Relaxed surfaces of K2ZnTe2 (Ibam)

Miller indices refer to the conventional cell with roughly a = 7.3 Å, b = 13.7 Å, c = 6.8 Å. A slab's termination, or an adsorbate's site, needn't be the most stable one. Unless it was free, the lattice is the bulk crystal's, which may come from another functional.

A (010) slab (4 K, 4 Te and 2 Zn atoms), relaxed in RPBE:
10
Lattice="7.1951 0 0 0 7.5495 0 0 0 19.6289" pbc="T T F"
K 3.598 1.431 7.884
K 0 6.119 7.884
Te 0 2.345 8.254
Te 3.598 5.205 8.254
Zn 1.799 3.775 9.814
Zn 5.396 3.775 9.814
Te 3.598 2.345 11.375
Te 0 5.205 11.375
K 0 1.431 11.745
K 3.598 6.119 11.745

A (010) slab with H added as an adsorbate (1 H, 4 K, 4 Te and 2 Zn atoms), relaxed in RPBE with the first 6 atoms held:
11
Lattice="7.1951 0 0 0 7.5495 0 0 0 19.6289" pbc="T T F"
K 3.598 1.431 6.634
K 0 6.119 6.634
Te 0 2.345 7.004
Te 3.598 5.205 7.004
Zn 1.799 3.775 8.564
Zn 5.396 3.775 8.564
H 2.651 2.555 9.33
Te 0.133 5.229 10.114
K 0.487 1.349 10.535
Te 4.262 2.179 10.575
K 3.813 5.979 10.676

A (010) slab with H added as an adsorbate (1 H, 4 K, 4 Te and 2 Zn atoms, net moment 1 μB), relaxed in RPBE with the first 6 atoms held:
11
Lattice="7.1951 0 0 0 7.5495 0 0 0 19.6289" pbc="T T F"
K 3.598 1.431 6.634
K 0 6.119 6.634
Te 0 2.345 7.004
Te 3.598 5.205 7.004
Zn 1.799 3.775 8.564
Zn 5.396 3.775 8.564
H 2.619 2.512 9.323
Te 0.134 5.253 10.107
K 0.429 1.377 10.533
Te 4.244 2.264 10.628
K 3.809 6.029 10.668

A (010) slab with H added as an adsorbate (1 H, 4 K, 4 Te and 2 Zn atoms), relaxed in RPBE with the first 6 atoms held:
11
Lattice="7.1951 0 0 0 7.5495 0 0 0 19.6289" pbc="T T F"
K 3.598 1.431 6.634
K 0 6.119 6.634
Te 0 2.345 7.004
Te 3.598 5.205 7.004
Zn 1.799 3.775 8.564
Zn 5.396 3.775 8.564
Te 3.612 2.376 10.161
Te 7.146 5.316 10.21
K 3.423 6.18 10.513
K 7.148 1.527 10.626
H 5.951 6.508 11.072
